Relaxed point defects in WReSi4 (Cmmm)

Each is one defect in a periodic cell, named by the atoms that it adds and removes. Nearby atoms may have rearranged, and its site needn't be the most stable one. Unless it was free, the lattice is the bulk crystal's, which may come from another functional.

One interstitial H atom (HRe6Si24W6), relaxed in r2SCAN with the lattice free:
37
Lattice="-7.8129 0 -0.0014 11.7193 -6.784 0.0034 0.0016 -0.0017 9.0505" pbc="T T T"
W 7.845 -4.553 0.007
Si 5.268 -4.548 0.004
Si -1.293 -2.298 0.012
Si 1.336 -2.275 0.022
W 3.931 -2.295 0.014
Si -5.196 -0.031 0.016
H 3.116 -5.637 1.154
Si 6.549 -4.562 2.277
Si 1.311 -4.546 2.29
Re 3.946 -4.531 2.322
Si -2.593 -2.32 2.276
Re 0.026 -2.296 2.278
Si 2.636 -2.293 2.281
Si -6.475 -0.042 2.287
Re -3.87 -0.044 2.28
Si -1.31 -0.133 2.359
Si 2.615 -4.554 4.546
Si 5.255 -4.557 4.543
W 7.837 -4.554 4.537
Si -1.291 -2.298 4.549
Si 1.343 -2.293 4.541
W 3.932 -2.297 4.542
Si -5.195 -0.034 4.54
W 0.026 -0.032 4.539
Si -2.575 -0.031 4.564
Si 1.305 -4.556 6.776
Re 3.932 -4.561 6.803
Si 6.544 -4.553 6.804
Si -2.587 -2.295 6.802
Re 0.023 -2.287 6.81
Si 2.637 -2.287 6.797
Si -6.487 -0.032 6.798
Re -3.88 -0.031 6.811
Si -1.269 -0.034 6.796
Si 2.57 -4.47 8.946
Si -2.573 -0.045 9.048
W 0.032 -0.049 9.043
